Relaxed crystal structures

Cs2Te5 (Cmcm), relaxed in r2SCAN:
{"group": "Cmcm", "cell": {"a": 9.551, "b": 12.462, "c": 10.257}, "sites": [["Cs", "4c", 0, 0.0698, 0.25], ["Cs", "4c", 0, 0.7113, 0.25], ["Te", "4c", 0, 0.3905, 0.25], ["Te", "16h", 0.2285, 0.3938, 0.0397]]}

CdInGaTe4 (I-4), relaxed in r2SCAN:
{"group": "I-4", "cell": {"a": 6.373, "c": 12.05}, "sites": [["Cd", "2a", 0, 0, 0], ["In", "2b", 0, 0, 0.5], ["Ga", "2c", 0, 0.5, 0.25], ["Te", "8g", 0.2572, 0.247, 0.1418]]}
